Relaxed point defects in HfAl4C4 (P-3m1)

Each is one defect in a periodic cell, named by the atoms that it adds and removes. Nearby atoms may have rearranged, and its site needn't be the most stable one. Unless it was free, the lattice is the bulk crystal's, which may come from another functional.

One interstitial O atom (Al56C56Hf14O), relaxed in r2SCAN with the lattice free:
127
Lattice="1.6466 -8.6477 -0.0013 -9.9914 11.5088 -0.0029 -3.3064 17.2896 -21.9389" pbc="T T T"
Hf -3.309 13.447 -20.626
Hf -8.313 16.316 -20.626
Hf -4.972 16.326 -20.626
Hf -9.976 19.196 -20.628
Hf -6.635 19.206 -20.625
Hf -11.638 22.076 -20.627
Hf -8.298 22.085 -20.624
C -3.323 9.6 -19.252
C -4.986 12.479 -19.254
C -6.648 15.358 -19.254
C -3.306 15.368 -19.253
C -8.311 18.238 -19.255
C -9.973 21.118 -19.254
C -11.635 23.997 -19.254
Al -3.319 11.524 -18.346
Al -8.323 14.392 -18.343
Al -4.98 14.401 -18.348
Al -9.985 17.27 -18.349
Al -6.646 17.281 -18.35
Al -11.647 20.15 -18.349
Al -8.309 20.16 -18.346
C -1.658 8.64 -16.412
C -6.664 11.513 -16.414
C -3.321 11.524 -16.412
C -8.321 14.392 -16.406
C -4.977 14.399 -16.417
C -9.984 17.27 -16.416
C -6.646 17.284 -16.419
Al -1.663 6.713 -16.098
Al -3.33 9.597 -16.105
Al -4.998 12.475 -16.1
Al -9.995 15.346 -16.093
Al -6.649 15.356 -16.094
Al -8.32 18.237 -16.102
Al -9.982 21.114 -16.089
Al -5.002 8.638 -14.286
Al -1.668 8.636 -14.27
Al -6.662 11.511 -14.26
Al -3.329 11.52 -14.275
Al -4.973 14.397 -14.271
Al -9.983 17.274 -14.264
Al -8.316 14.395 -14.247
C -1.663 6.714 -13.903
C -6.67 9.586 -13.913
C -3.335 9.597 -13.923
C -8.339 12.462 -13.909
C -4.998 12.476 -13.907
C -10.001 15.346 -13.912
C -6.638 15.364 -13.934
Al -1.67 6.682 -11.975
Al -4.903 6.765 -12.021
Al -6.667 9.565 -11.992
Al -3.41 9.585 -12.014
Al -8.424 12.313 -12.01
Al -5.03 12.484 -11.983
Al -10.164 15.354 -12.015
O -9.116 13.94 -11.302
C -1.776 2.881 -10.984
C -3.254 5.739 -10.977
C -1.711 8.553 -10.98
C -4.956 8.706 -10.981
C -6.729 11.518 -10.992
C -9.96 17.229 -10.99
C -7.87 14.647 -10.801
Al -1.653 4.806 -9.969
Al -3.31 7.643 -9.984
Al -6.582 7.751 -9.958
Al -8.34 10.529 -9.974
Al -5.023 10.58 -9.992
Al -10.26 13.273 -9.984
Al -6.547 13.455 -9.949
C -1.636 4.81 -8.05
C -3.306 7.685 -8.06
C -8.312 10.555 -8.058
C -4.969 10.572 -8.065
C -9.976 13.437 -8.11
C -4.957 4.785 -8.027
C -6.64 7.709 -8.032
Al -6.643 5.762 -7.807
Al -1.66 2.891 -7.702
Al -3.304 5.763 -7.687
Al -8.318 8.634 -7.701
Al -4.968 8.652 -7.698
Al -9.98 11.505 -7.704
Al -6.643 11.514 -7.702
Al -1.658 -0.959 -5.868
Al -3.323 1.922 -5.871
Al -4.986 4.8 -5.898
Al -1.637 4.81 -5.866
Al -6.642 7.677 -5.9
Al -8.307 10.556 -5.87
Al -9.958 13.447 -5.886
C -4.995 2.872 -5.553
C -1.647 2.88 -5.563
C -6.654 5.755 -5.57
C -3.312 5.764 -5.55
C -8.317 8.632 -5.552
C -4.973 8.645 -5.552
C -9.98 11.519 -5.568
Al -3.331 -0.004 -3.623
Al -4.993 2.877 -3.623
Al -1.647 2.882 -3.626
Al -6.652 5.756 -3.634
Al -3.314 5.763 -3.621
Al -8.313 8.633 -3.623
Al -9.979 11.518 -3.629
C 0 -3.844 -2.716
C -1.662 -0.961 -2.716
C -3.324 1.918 -2.716
C -8.328 4.788 -2.72
C -4.988 4.798 -2.714
C -6.649 7.676 -2.714
C -8.314 10.557 -2.717
Hf -3.339 -1.93 -1.346
Hf 0.003 -1.92 -1.345
Hf -5.001 0.951 -1.345
Hf -1.66 0.959 -1.345
Hf -6.664 3.831 -1.347
Hf -3.322 3.839 -1.345
Hf -8.325 6.709 -1.347
C -0.008 -5.766 -0.015
C -1.67 -2.886 -0.015
C -3.333 -0.006 -0.016
C -8.337 2.864 -0.018
C -4.996 2.873 -0.016
C -6.659 5.752 -0.016
C -8.321 8.632 -0.017
